Relaxed point defects in SnSiGe2 (I-42d)

Each is one defect in a periodic cell, named by the atoms that it adds and removes. Nearby atoms may have rearranged, and its site needn't be the most stable one. Unless it was free, the lattice is the bulk crystal's, which may come from another functional.

One Ge vacancy (Ge23Si12Sn12, charge -4), loosely relaxed in r2SCAN:
47
Lattice="2.9187 -8.7562 -5.7878 2.9187 8.7562 -5.7878 8.7562 -2.9187 5.7878" pbc="T T T"
Sn 5.79 -2.903 -8.68
Ge 4.479 1.312 -7.352
Ge 7.35 -1.259 -7.29
Ge 4.407 -4.616 -7.195
Sn 8.713 -2.968 -5.786
Si 5.841 -0.025 -5.843
Sn 2.98 2.894 -5.837
Si 5.53 -6.11 -5.59
Sn 3.394 -8.385 -5.375
Ge 6.984 -4.479 -4.396
Ge 13.034 -4.271 -4.442
Ge 4.555 -1.457 -4.356
Ge 10.419 -1.477 -4.377
Ge 7.09 1.462 -4.366
Ge 4.566 4.396 -4.336
Sn 3.2 -6.043 -3.284
Si 5.576 -8.554 -3.128
Sn 8.689 -5.855 -2.887
Si 5.823 -2.952 -2.909
Si 11.703 -2.932 -2.922
Sn 2.912 -0.014 -2.86
Sn 8.757 -0.004 -2.921
Si 5.814 2.9 -2.892
Ge 7.213 -7.608 -1.514
Ge 4.323 -4.276 -1.525
Ge 10.211 -4.192 -1.467
Ge 7.285 -1.661 -1.456
Ge 7.313 4.178 -1.461
Ge 4.298 1.707 -1.385
Ge 10.22 1.654 -1.446
Ge 10.346 -10.073 -1.325
Ge 1.396 -1.575 -1.32
Sn 5.865 -5.85 -0.051
Si 8.779 -8.73 -0.034
Sn 11.64 -5.871 0
Si 2.944 -2.937 -0.038
Si 8.761 -2.918 -0.006
Sn 5.792 -0.006 -0.011
Si 8.78 2.939 0.013
Ge 10.035 -1.439 1.445
Ge 7.469 1.47 1.439
Ge 10.014 -7.324 1.533
Ge 7.457 -4.349 1.464
Ge 4.103 -1.42 1.493
Si 8.762 -5.78 2.918
Sn 5.848 -2.835 2.942
Si 8.738 0.021 2.9

One Ge vacancy (Ge23Si12Sn12, charge +2), loosely relaxed in r2SCAN:
47
Lattice="2.9187 -8.7562 -5.7878 2.9187 8.7562 -5.7878 8.7562 -2.9187 5.7878" pbc="T T T"
Sn 5.766 2.799 -8.801
Sn 5.872 -2.919 -8.687
Si 8.674 -0.132 -8.695
Ge 4.306 -4.564 -7.328
Ge 7.253 -1.306 -7.184
Ge 4.337 1.251 -7.23
Si 5.664 -5.967 -5.914
Sn 8.712 -3.02 -5.752
Si 5.788 -0.012 -5.771
Si 11.633 0.001 -5.799
Sn 8.735 2.901 -5.791
Sn 2.925 2.955 -5.784
Si 5.852 5.812 -5.778
Sn 3.555 -8.138 -5.292
Ge 6.947 -4.524 -4.37
Ge 13.11 -4.234 -4.366
Ge 4.525 -1.525 -4.375
Ge 10.362 -1.465 -4.355
Ge 7.087 1.436 -4.341
Ge 4.594 4.36 -4.327
Sn 8.725 -5.872 -2.947
Si 5.802 -2.963 -2.926
Si 11.671 -2.912 -2.922
Sn 2.9 -0.027 -2.947
Sn 8.736 -0.003 -2.894
Si 5.849 2.906 -2.886
Ge 7.224 -7.508 -1.542
Ge 4.332 -4.273 -1.536
Ge 10.183 -4.207 -1.52
Ge 7.268 -1.679 -1.482
Ge 4.343 1.61 -1.511
Ge 10.22 1.651 -1.466
Ge 7.307 4.192 -1.452
Ge 10.335 -10.021 -1.326
Ge 1.489 -1.513 -1.291
Sn 11.627 -5.854 -0.056
Si 8.745 -2.923 -0.053
Sn 5.839 0.015 -0.045
Si 8.85 2.998 -0.013
Ge 9.969 -7.259 1.434
Ge 7.502 -4.387 1.419
Ge 4.232 -1.476 1.439
Ge 10.017 -1.476 1.404
Ge 7.509 1.506 1.385
Si 8.722 -0.018 2.835
Si 8.774 -5.742 2.998
Sn 5.925 -2.912 2.989

One Ge vacancy (Ge23Si12Sn12, charge -2), loosely relaxed in r2SCAN:
47
Lattice="2.9187 -8.7562 -5.7878 2.9187 8.7562 -5.7878 8.7562 -2.9187 5.7878" pbc="T T T"
Sn 5.78 -2.88 -8.718
Si 8.576 0.171 -8.657
Ge 4.433 1.281 -7.309
Ge 4.42 -4.593 -7.246
Ge 7.287 -1.279 -7.235
Sn 8.738 -2.951 -5.765
Si 5.796 -0.029 -5.791
Sn 2.96 2.922 -5.823
Si 5.593 -6.067 -5.664
Sn 3.223 -8.423 -5.484
Ge 12.986 -4.279 -4.466
Ge 7.001 -4.454 -4.424
Ge 10.421 -1.469 -4.361
Ge 7.09 1.452 -4.36
Ge 4.544 -1.482 -4.328
Ge 4.566 4.415 -4.349
Sn 3.279 -6.215 -3.125
Sn 8.707 -5.83 -2.916
Si 5.824 -2.967 -2.904
Si 11.691 -2.955 -2.91
Sn 2.903 -0.006 -2.872
Sn 8.748 -0.007 -2.909
Si 5.818 2.917 -2.916
Ge 4.33 -4.263 -1.512
Ge 10.202 -4.201 -1.464
Ge 7.268 -1.663 -1.454
Ge 10.219 1.654 -1.463
Ge 7.291 4.208 -1.485
Ge 10.281 -10.047 -1.415
Ge 7.282 -7.502 -1.433
Ge 1.392 -1.568 -1.359
Ge 4.314 1.716 -1.44
Si 8.807 -8.759 0.003
Sn 11.675 -5.877 -0.016
Sn 5.846 -5.813 0.002
Si 2.909 -2.913 -0.048
Si 8.754 -2.917 -0.011
Sn 5.788 0.026 -0.025
Si 8.759 2.944 -0.012
Ge 4.068 -1.352 1.441
Ge 10.032 -1.443 1.433
Ge 7.465 1.48 1.418
Ge 10.143 -7.397 1.507
Ge 7.508 -4.381 1.457
Si 8.818 -5.846 2.921
Sn 5.838 -2.847 2.907
Si 8.741 0.029 2.879

One Ge vacancy (Ge23Si12Sn12, charge -3, atomic moments summing to 0.6 μB), loosely relaxed in r2SCAN:
47
Lattice="2.9187 -8.7562 -5.7878 2.9187 8.7562 -5.7878 8.7562 -2.9187 5.7878" pbc="T T T"
Sn 5.777 -2.892 -8.703
Ge 7.308 -1.276 -7.26
Ge 4.443 1.31 -7.325
Ge 4.407 -4.603 -7.226
Sn 8.726 -2.952 -5.769
Si 5.813 -0.02 -5.824
Sn 2.96 2.907 -5.819
Si 5.571 -6.085 -5.642
Sn 3.351 -8.408 -5.41
Ge 13.014 -4.266 -4.462
Ge 6.998 -4.466 -4.412
Ge 10.422 -1.467 -4.365
Ge 7.095 1.455 -4.368
Ge 4.553 -1.469 -4.346
Ge 4.566 4.409 -4.342
Sn 3.217 -6.09 -3.185
Si 5.622 -8.613 -3.015
Sn 8.699 -5.843 -2.902
Si 5.824 -2.961 -2.909
Si 11.701 -2.944 -2.918
Sn 2.909 -0.018 -2.865
Sn 8.755 -0.002 -2.911
Si 5.82 2.907 -2.911
Ge 7.24 -7.556 -1.49
Ge 4.325 -4.258 -1.508
Ge 10.208 -4.195 -1.466
Ge 7.275 -1.66 -1.456
Ge 7.294 4.197 -1.47
Ge 10.319 -10.067 -1.35
Ge 4.312 1.71 -1.42
Ge 10.221 1.66 -1.45
Ge 1.388 -1.576 -1.342
Si 8.787 -8.741 -0.019
Sn 11.657 -5.874 -0.009
Sn 5.856 -5.831 -0.033
Si 2.924 -2.924 -0.049
Si 8.755 -2.917 -0.01
Sn 5.79 0.007 -0.017
Si 8.768 2.946 0.002
Ge 10.028 -1.446 1.448
Ge 7.468 1.474 1.429
Ge 10.065 -7.35 1.517
Ge 7.486 -4.372 1.459
Ge 4.105 -1.412 1.464
Si 8.79 -5.814 2.915
Sn 5.855 -2.85 2.933
Si 8.731 0.017 2.896

One Ge vacancy (Ge23Si12Sn12, charge +1, atomic moments summing to 0.5 μB), relaxed in r2SCAN:
47
Lattice="2.9187 -8.7562 -5.7878 2.9187 8.7562 -5.7878 8.7562 -2.9187 5.7878" pbc="T T T"
Sn 5.755 2.768 -8.806
Sn 5.826 -2.893 -8.724
Si 8.65 -0.132 -8.709
Ge 4.353 -4.562 -7.331
Ge 7.245 -1.323 -7.2
Ge 4.326 1.236 -7.227
Si 5.65 -6.011 -5.892
Sn 8.704 -3.019 -5.758
Si 5.788 -0.025 -5.772
Si 11.628 -0.001 -5.792
Sn 8.737 2.891 -5.792
Sn 2.926 2.953 -5.787
Si 5.856 5.81 -5.785
Sn 3.626 -8.071 -5.269
Ge 6.95 -4.531 -4.39
Ge 13.114 -4.183 -4.435
Ge 4.525 -1.53 -4.368
Ge 10.358 -1.482 -4.353
Ge 7.084 1.437 -4.345
Ge 4.583 4.38 -4.329
Sn 8.716 -5.875 -2.944
Si 5.801 -2.979 -2.926
Si 11.666 -2.943 -2.925
Sn 2.912 -0.014 -2.942
Sn 8.736 -0.006 -2.893
Si 5.851 2.915 -2.899
Ge 7.22 -7.523 -1.549
Ge 4.326 -4.287 -1.543
Ge 10.18 -4.218 -1.51
Ge 7.265 -1.687 -1.477
Ge 4.356 1.638 -1.512
Ge 10.213 1.659 -1.458
Ge 7.31 4.191 -1.453
Ge 10.352 -10.011 -1.311
Ge 1.497 -1.49 -1.285
Sn 11.637 -5.873 -0.058
Si 8.748 -2.93 -0.043
Sn 5.835 0.015 -0.043
Si 8.841 2.997 0.008
Ge 9.968 -7.261 1.442
Ge 7.499 -4.383 1.425
Ge 4.228 -1.479 1.444
Ge 10.014 -1.465 1.408
Ge 7.5 1.5 1.394
Si 8.728 -0.004 2.852
Si 8.775 -5.737 3.006
Sn 5.932 -2.904 3.003

One Ge vacancy (Ge23Si12Sn12, charge -1, atomic moments summing to 0.5 μB), loosely relaxed in r2SCAN:
47
Lattice="2.9187 -8.7562 -5.7878 2.9187 8.7562 -5.7878 8.7562 -2.9187 5.7878" pbc="T T T"
Sn 5.78 -2.906 -8.702
Si 8.626 0.034 -8.728
Ge 4.445 1.292 -7.333
Ge 4.416 -4.597 -7.212
Ge 7.276 -1.286 -7.246
Sn 8.767 -2.931 -5.775
Si 5.804 -0.011 -5.803
Sn 2.967 2.917 -5.826
Si 5.621 -5.992 -5.58
Sn 3.179 -8.494 -5.417
Ge 7.044 -4.394 -4.41
Ge 12.958 -4.314 -4.435
Ge 10.423 -1.443 -4.37
Ge 4.545 -1.46 -4.328
Ge 7.079 1.457 -4.349
Ge 4.564 4.395 -4.337
Sn 3.171 -6.107 -3.219
Sn 8.727 -5.81 -2.914
Si 5.838 -2.934 -2.907
Si 11.686 -2.936 -2.918
Sn 2.91 0.013 -2.857
Sn 8.749 0.002 -2.914
Si 5.801 2.905 -2.885
Ge 4.342 -4.276 -1.559
Ge 7.256 -7.501 -1.508
Ge 10.209 -4.177 -1.465
Ge 7.282 -1.649 -1.453
Ge 10.218 1.647 -1.457
Ge 7.288 4.191 -1.468
Ge 10.29 -10.053 -1.394
Ge 1.417 -1.568 -1.353
Ge 4.295 1.712 -1.38
Si 2.907 -2.954 -0.055
Si 8.784 -8.74 -0.028
Sn 5.827 -5.838 -0.021
Sn 11.678 -5.845 -0.021
Si 8.755 -2.911 -0.009
Sn 5.808 0.019 -0.013
Si 8.756 2.918 0.001
Ge 7.5 -4.391 1.429
Ge 4.131 -1.439 1.41
Ge 10.041 -1.445 1.435
Ge 7.469 1.466 1.447
Ge 10.077 -7.324 1.456
Si 8.79 -5.82 2.938
Sn 5.86 -2.894 2.927
Si 8.761 0.01 2.903

One Si vacancy (Ge24Si11Sn12, charge -4), relaxed in r2SCAN:
47
Lattice="2.9187 -8.7562 -5.7878 2.9187 8.7562 -5.7878 8.7562 -2.9187 5.7878" pbc="T T T"
Sn 5.851 -0.01 -11.542
Si 8.722 -0.079 -8.655
Sn 5.926 -2.83 -8.61
Sn 5.754 2.84 -8.586
Ge 4.379 -4.519 -7.224
Ge 7.097 -0.995 -7.021
Ge 4.569 1.005 -6.995
Sn 8.686 -2.848 -5.894
Sn 2.982 2.871 -5.888
Si 5.826 -5.842 -5.792
Si 11.651 -0.004 -5.79
Si 5.848 5.805 -5.804
Sn 3.006 -2.841 -5.669
Sn 8.666 2.817 -5.674
Ge 6.777 1.181 -4.586
Ge 4.862 -1.224 -4.541
Ge 10.365 -1.482 -4.352
Ge 4.577 -7.287 -4.291
Ge 12.924 -4.375 -4.285
Ge 7.099 -4.349 -4.349
Ge 4.542 4.371 -4.329
Sn 2.995 -0.061 -2.98
Sn 8.674 0.078 -3.015
Si 5.889 2.858 -2.973
Sn 8.74 -5.814 -2.874
Si 5.778 -2.888 -2.933
Si 11.719 -2.821 -2.865
Si 11.673 2.908 -2.895
Sn 8.756 5.815 -2.898
Ge 7.329 -1.668 -1.501
Ge 1.482 -1.639 -1.459
Ge 10.188 1.629 -1.457
Ge 4.371 1.664 -1.476
Ge 10.225 -10.023 -1.438
Ge 7.262 -7.49 -1.445
Ge 4.408 -4.237 -1.444
Ge 10.271 -4.183 -1.444
Ge 7.252 4.17 -1.442
Si 8.778 -2.913 -0.017
Sn 5.865 -0.008 -0.049
Si 8.764 2.94 -0.011
Ge 7.494 -4.399 1.417
Ge 4.2 -1.452 1.426
Ge 10.06 -1.441 1.443
Ge 7.484 1.476 1.449
Ge 10.042 -7.308 1.451
Si 8.774 0.011 2.889

One Si vacancy (Ge24Si11Sn12, charge -3, atomic moments summing to 0.6 μB), loosely relaxed in r2SCAN:
47
Lattice="2.9187 -8.7562 -5.7878 2.9187 8.7562 -5.7878 8.7562 -2.9187 5.7878" pbc="T T T"
Sn 5.851 -0.005 -11.55
Si 8.722 -0.046 -8.669
Sn 5.893 -2.859 -8.64
Sn 5.784 2.861 -8.606
Ge 4.366 -4.517 -7.22
Ge 7.078 -1.005 -7.103
Ge 4.59 1 -7.077
Sn 8.673 -2.831 -5.856
Si 5.832 -5.83 -5.806
Si 11.654 0 -5.79
Sn 3.007 2.841 -5.839
Si 5.845 5.805 -5.8
Sn 3.003 -2.843 -5.655
Sn 8.67 2.826 -5.671
Ge 6.8 1.192 -4.571
Ge 4.845 -1.196 -4.549
Ge 4.581 -7.271 -4.319
Ge 12.926 -4.388 -4.316
Ge 7.087 -4.342 -4.346
Ge 10.369 -1.46 -4.341
Ge 4.571 4.36 -4.322
Sn 2.992 -0.068 -2.961
Sn 8.677 0.076 -2.982
Sn 8.738 -5.812 -2.874
Si 5.772 -2.871 -2.933
Si 11.71 -2.871 -2.877
Si 5.897 2.856 -2.949
Si 11.674 2.905 -2.884
Sn 8.764 5.822 -2.897
Ge 7.32 -1.67 -1.491
Ge 1.479 -1.643 -1.45
Ge 10.207 1.61 -1.451
Ge 4.374 1.66 -1.472
Ge 10.226 -10.02 -1.44
Ge 7.258 -7.476 -1.441
Ge 4.415 -4.223 -1.443
Ge 10.26 -4.193 -1.437
Ge 7.264 4.184 -1.447
Si 8.776 -2.916 -0.011
Sn 5.85 -0.011 -0.034
Si 8.757 2.921 -0.002
Ge 7.494 -4.402 1.419
Ge 4.191 -1.463 1.437
Ge 10.031 -7.304 1.45
Ge 10.058 -1.458 1.456
Ge 7.473 1.469 1.453
Si 8.773 0.014 2.891

One Sn vacancy (Ge24Si12Sn11, charge -4), loosely relaxed in r2SCAN:
47
Lattice="2.9187 -8.7562 -5.7878 2.9187 8.7562 -5.7878 8.7562 -2.9187 5.7878" pbc="T T T"
Sn 5.767 -2.841 -8.812
Ge 4.403 -4.55 -7.285
Ge 7.29 -1.28 -7.286
Ge 4.375 1.268 -7.288
Si 5.76 -5.901 -5.782
Sn 8.749 -2.927 -5.807
Si 5.818 -0.017 -5.821
Sn 2.93 2.901 -5.783
Ge 4.289 -7.629 -4.744
Ge 13.22 -4.075 -4.69
Ge 7.074 -4.412 -4.362
Ge 7.1 1.451 -4.357
Ge 10.421 -1.458 -4.35
Ge 4.527 -1.437 -4.31
Ge 4.584 4.391 -4.335
Sn 2.991 -5.949 -3.058
Si 5.762 -8.702 -3.01
Si 11.741 -2.987 -3.001
Sn 8.751 -5.851 -2.892
Si 5.826 -2.933 -2.904
Sn 8.764 -0.002 -2.891
Si 5.845 2.914 -2.896
Sn 2.814 -0.076 -2.764
Ge 7.273 -7.54 -1.469
Ge 4.345 -4.239 -1.482
Ge 10.24 -4.171 -1.471
Ge 4.358 1.651 -1.452
Ge 7.34 4.182 -1.453
Ge 7.287 -1.657 -1.431
Ge 10.224 1.672 -1.442
Ge 10.518 -10.211 -1.094
Ge 1.199 -1.425 -1.046
Si 8.804 -8.787 -0.056
Sn 11.667 -5.861 -0.001
Sn 5.874 -5.831 -0.004
Si 2.902 -2.897 -0.037
Si 8.768 -2.929 0.01
Sn 5.83 0.012 0.033
Si 8.829 2.988 0.042
Ge 9.988 -7.302 1.484
Ge 7.51 -4.38 1.51
Ge 4.208 -1.506 1.509
Ge 10.019 -1.455 1.493
Ge 7.54 1.476 1.451
Si 8.853 -5.772 2.99
Sn 5.964 -2.828 3.029
Si 8.692 -0.037 2.961

One Sn vacancy (Ge24Si12Sn11, charge -3, atomic moments summing to 0.6 μB), loosely relaxed in r2SCAN:
47
Lattice="2.9187 -8.7562 -5.7878 2.9187 8.7562 -5.7878 8.7562 -2.9187 5.7878" pbc="T T T"
Sn 5.767 -2.822 -8.813
Ge 4.422 -4.541 -7.281
Ge 7.298 -1.278 -7.286
Ge 4.378 1.267 -7.291
Si 5.781 -5.89 -5.767
Sn 2.919 -2.95 -5.78
Sn 8.759 -2.924 -5.8
Si 5.822 -0.017 -5.822
Sn 2.94 2.906 -5.792
Ge 4.311 -7.597 -4.726
Ge 13.189 -4.07 -4.687
Ge 7.088 -4.4 -4.358
Ge 7.098 1.451 -4.357
Ge 10.42 -1.465 -4.332
Ge 4.541 -1.442 -4.316
Ge 4.577 4.402 -4.336
Si 5.779 -8.703 -2.983
Sn 3.007 -5.94 -3.031
Si 11.731 -2.997 -2.975
Sn 8.762 -5.844 -2.883
Si 5.824 -2.936 -2.898
Sn 8.76 0.002 -2.885
Si 5.838 2.913 -2.897
Sn 2.832 -0.08 -2.778
Ge 7.303 -7.538 -1.47
Ge 4.347 -4.232 -1.471
Ge 4.357 1.653 -1.453
Ge 10.237 -4.174 -1.447
Ge 7.285 -1.658 -1.431
Ge 10.227 1.672 -1.443
Ge 7.324 4.168 -1.444
Ge 10.431 -10.174 -1.202
Ge 1.207 -1.434 -1.118
Si 8.801 -8.79 -0.005
Sn 5.872 -5.838 -0.002
Si 2.887 -2.893 -0.034
Si 8.757 -2.93 0.016
Sn 5.819 -0.001 0.034
Si 8.828 2.972 0.054
Ge 7.515 1.466 1.449
Ge 10.013 -7.31 1.498
Ge 7.502 -4.39 1.503
Ge 4.185 -1.497 1.493
Ge 10.037 -1.464 1.479
Si 8.734 -0.033 2.95
Si 8.841 -5.787 2.972
Sn 5.924 -2.865 3.005

One interstitial Ge atom (Ge25Si12Sn12, charge +2), relaxed in r2SCAN:
49
Lattice="2.9187 -8.7562 -5.7878 2.9187 8.7562 -5.7878 8.7562 -2.9187 5.7878" pbc="T T T"
Ge 5.856 0.01 -8.78
Sn 5.873 -3.014 -8.672
Ge 4.345 -4.573 -7.209
Ge 7.393 -1.343 -7.144
Ge 4.316 1.343 -7.133
Si 5.901 -5.779 -5.842
Sn 2.93 -2.899 -5.77
Si 11.674 -0.006 -5.781
Sn 8.849 -3.015 -5.692
Si 5.855 0.004 -5.75
Ge 4.633 -7.231 -4.369
Ge 12.928 -4.423 -4.389
Ge 4.629 4.363 -4.356
Ge 7.106 -4.392 -4.289
Ge 4.579 -1.456 -4.321
Ge 10.44 -1.449 -4.311
Ge 7.146 1.461 -4.325
Si 5.896 -8.764 -2.889
Sn 8.776 -5.845 -2.872
Sn 2.916 -5.718 -2.87
Si 5.862 -2.895 -2.888
Si 11.67 -2.918 -2.886
Sn 2.943 0.022 -2.9
Sn 8.771 -0.016 -2.884
Si 5.862 2.903 -2.905
Ge 10.18 -9.985 -1.476
Ge 1.52 -1.682 -1.492
Ge 4.408 1.651 -1.456
Ge 10.232 1.658 -1.474
Ge 7.321 4.183 -1.476
Ge 7.312 -7.476 -1.414
Ge 4.442 -4.158 -1.408
Ge 10.225 -4.188 -1.427
Ge 7.311 -1.639 -1.429
Si 8.737 2.869 -0.065
Sn 5.866 -5.833 0.023
Si 2.947 -2.912 -0.007
Si 8.767 -2.906 -0.007
Sn 5.858 0.016 0.001
Sn 11.6 0.076 0.088
Ge 10.005 -7.27 1.428
Ge 7.51 -4.361 1.445
Ge 4.206 -1.45 1.437
Ge 10.001 -1.472 1.487
Ge 7.494 1.471 1.453
Si 8.765 -5.822 2.876
Sn 5.846 -2.914 2.869
Si 8.746 0.013 2.888
Sn 8.795 -2.901 5.63

One interstitial Ge atom (Ge25Si12Sn12, charge -2), loosely relaxed in r2SCAN:
49
Lattice="2.9187 -8.7562 -5.7878 2.9187 8.7562 -5.7878 8.7562 -2.9187 5.7878" pbc="T T T"
Sn 5.802 -0.021 -11.497
Sn 5.856 -2.995 -8.796
Si 8.768 -0.03 -8.648
Ge 7.247 -1.304 -7.252
Ge 4.415 -4.562 -7.225
Ge 4.376 1.303 -7.222
Si 5.797 -0.014 -5.857
Si 5.856 -5.837 -5.761
Sn 2.966 -2.892 -5.804
Sn 8.747 -2.939 -5.843
Sn 8.775 2.924 -5.701
Si 5.887 5.773 -5.724
Sn 3.075 2.787 -5.561
Ge 10.392 -1.473 -4.372
Ge 7.056 1.402 -4.38
Ge 4.602 -7.318 -4.309
Ge 7.116 -4.353 -4.319
Ge 4.571 -1.42 -4.317
Ge 12.868 -4.293 -4.162
Ge 4.793 4.277 -4.196
Sn 8.74 -0.052 -2.965
Sn 2.962 -5.83 -2.876
Si 5.854 -2.892 -2.893
Sn 8.813 5.776 -2.869
Sn 8.724 -5.825 -2.843
Si 11.61 -2.8 -2.831
Sn 2.901 -0.092 -2.754
Si 5.991 2.85 -2.796
Ge 9.477 2.34 -2.366
Ge 10.229 -10.047 -1.414
Ge 7.279 -7.491 -1.392
Ge 4.428 -4.176 -1.42
Ge 10.208 -4.146 -1.42
Ge 7.296 -1.601 -1.447
Ge 4.391 1.65 -1.421
Ge 1.367 -1.798 -1.311
Ge 7.411 4.116 -1.334
Ge 11.08 2.252 -0.252
Si 8.775 -8.768 0.003
Si 8.791 -2.807 -0.037
Sn 5.842 0.014 0.056
Si 8.822 2.88 0.201
Ge 10.098 -7.321 1.412
Ge 7.615 -4.314 1.392
Ge 4.219 -1.49 1.504
Ge 10.056 -1.502 1.548
Ge 7.479 1.453 1.556
Si 8.795 -5.891 2.81
Si 8.774 -0.02 2.943

One interstitial Ge atom (Ge25Si12Sn12, charge -4), loosely relaxed in r2SCAN:
49
Lattice="2.9187 -8.7562 -5.7878 2.9187 8.7562 -5.7878 8.7562 -2.9187 5.7878" pbc="T T T"
Sn 5.835 -2.965 -8.659
Ge 4.419 -4.746 -7.282
Ge 4.438 1.215 -7.253
Ge 7.404 -1.33 -7.238
Sn 2.994 -2.993 -5.905
Si 6.049 -5.851 -5.755
Si 5.853 -0.101 -5.815
Si 11.7 -0.072 -5.811
Sn 2.947 2.868 -5.801
Si 5.821 5.839 -5.785
Sn 8.832 -3.096 -5.732
Sn 8.752 2.801 -5.731
Ge 6.252 -3.561 -4.998
Ge 8.372 -5.61 -4.766
Ge 4.698 -7.266 -4.351
Ge 13.014 -4.406 -4.402
Ge 4.554 -1.533 -4.33
Ge 10.446 -1.536 -4.333
Ge 7.069 1.371 -4.313
Ge 4.58 4.362 -4.341
Sn 2.916 0.007 -3.022
Si 5.883 -8.78 -2.925
Sn 2.985 -5.854 -2.913
Si 11.736 -2.988 -2.921
Sn 8.774 -0.069 -2.895
Si 5.861 2.881 -2.917
Si 5.883 -2.995 -2.758
Sn 7.924 -5.093 -2.311
Ge 10.249 -10.044 -1.504
Ge 7.352 -7.545 -1.452
Ge 10.287 -4.264 -1.482
Ge 1.504 -1.641 -1.489
Ge 4.384 1.576 -1.514
Ge 10.293 1.619 -1.508
Ge 7.394 4.152 -1.526
Ge 7.315 -1.673 -1.382
Ge 4.378 -4.222 -1.34
Si 8.866 -2.961 -0.064
Si 8.824 2.839 -0.066
Sn 0.076 0.036 -0.021
Sn 5.951 0.07 0.016
Ge 10.099 -7.33 1.386
Ge 7.575 -4.42 1.372
Ge 4.243 -1.441 1.395
Ge 9.981 -1.459 1.455
Ge 7.478 1.63 1.566
Si 8.834 -5.873 2.833
Sn 5.907 -2.965 2.799
Si 8.727 0.017 2.788

One interstitial Ge atom (Ge25Si12Sn12, charge +1, atomic moments summing to 0.5 μB), loosely relaxed in r2SCAN:
49
Lattice="2.9187 -8.7562 -5.7878 2.9187 8.7562 -5.7878 8.7562 -2.9187 5.7878" pbc="T T T"
Ge 5.974 -0.186 -8.789
Sn 5.885 -3.012 -8.696
Si 8.768 -0.024 -8.688
Ge 4.347 -4.546 -7.222
Ge 4.364 1.304 -7.183
Ge 7.453 -1.371 -7.058
Si 5.911 -5.741 -5.859
Sn 2.919 -2.883 -5.772
Si 5.871 -0.01 -5.766
Si 11.672 0.006 -5.782
Sn 8.889 -3.024 -5.625
Ge 4.648 -7.213 -4.403
Ge 12.883 -4.384 -4.392
Ge 4.624 4.361 -4.372
Ge 7.111 -4.388 -4.281
Ge 4.58 -1.446 -4.321
Ge 10.453 -1.414 -4.279
Ge 7.133 1.464 -4.325
Sn 8.765 -5.856 -2.855
Sn 2.929 -5.765 -2.902
Si 5.854 -2.896 -2.886
Si 11.668 -2.909 -2.876
Sn 2.929 0.027 -2.901
Sn 8.763 0.005 -2.877
Si 5.854 2.922 -2.914
Ge 10.19 -9.978 -1.469
Ge 1.5 -1.671 -1.479
Ge 4.403 1.67 -1.463
Ge 10.228 1.666 -1.451
Ge 7.312 4.196 -1.47
Ge 7.294 -7.501 -1.426
Ge 4.421 -4.171 -1.428
Ge 10.201 -4.171 -1.426
Ge 7.302 -1.633 -1.427
Si 8.727 2.882 -0.059
Sn 5.856 -5.835 0.011
Si 2.943 -2.915 -0.02
Si 8.752 -2.901 0.007
Sn 5.838 0.022 0.003
Sn 11.629 0.048 0.04
Ge 10.01 -7.269 1.435
Ge 4.184 -1.455 1.439
Ge 7.488 -4.357 1.453
Ge 10.007 -1.45 1.472
Ge 7.487 1.473 1.453
Si 8.756 -5.821 2.878
Sn 5.834 -2.894 2.879
Si 8.752 0.023 2.883
Sn 8.802 -2.889 5.667

One interstitial Ge atom (Ge25Si12Sn12, charge -1, atomic moments summing to 0.5 μB), loosely relaxed in r2SCAN:
49
Lattice="2.9187 -8.7562 -5.7878 2.9187 8.7562 -5.7878 8.7562 -2.9187 5.7878" pbc="T T T"
Sn 5.842 -0.006 -11.522
Sn 5.894 -2.969 -8.696
Si 8.778 -0.012 -8.656
Sn 5.863 2.908 -8.647
Ge 4.407 -4.559 -7.195
Ge 7.28 -1.261 -7.225
Ge 4.386 1.248 -7.23
Si 5.863 -5.84 -5.762
Sn 2.932 -2.918 -5.754
Sn 8.71 -2.894 -5.766
Si 5.805 -0.025 -5.825
Si 11.689 -0.013 -5.766
Sn 3.022 2.79 -5.672
Sn 8.768 2.899 -5.732
Si 5.86 5.789 -5.723
Ge 4.602 -7.303 -4.306
Ge 7.114 -4.384 -4.29
Ge 4.591 -1.464 -4.318
Ge 10.425 -1.493 -4.338
Ge 7.084 1.375 -4.348
Ge 12.937 -4.355 -4.225
Ge 4.701 4.274 -4.234
Sn 8.777 -5.842 -2.858
Si 5.838 -2.933 -2.865
Sn 8.753 -0.098 -2.903
Si 11.653 -2.891 -2.849
Sn 2.973 -0.016 -2.827
Si 5.965 2.875 -2.82
Sn 8.783 5.816 -2.846
Ge 9.336 2.364 -2.366
Ge 10.237 -10.027 -1.407
Ge 7.309 -7.492 -1.412
Ge 4.393 -4.195 -1.399
Ge 10.221 -4.173 -1.406
Ge 1.484 -1.675 -1.381
Ge 7.285 -1.658 -1.417
Ge 4.422 1.665 -1.411
Ge 7.308 4.204 -1.335
Ge 11.163 2.314 -0.41
Si 8.779 -2.875 -0.003
Sn 5.853 -0.001 0.05
Si 8.79 2.929 0.087
Ge 7.547 -4.347 1.441
Ge 10.045 -7.328 1.481
Ge 4.209 -1.48 1.497
Ge 10.047 -1.498 1.522
Ge 7.527 1.447 1.5
Si 8.787 -5.862 2.894
Si 8.79 -0.013 2.937
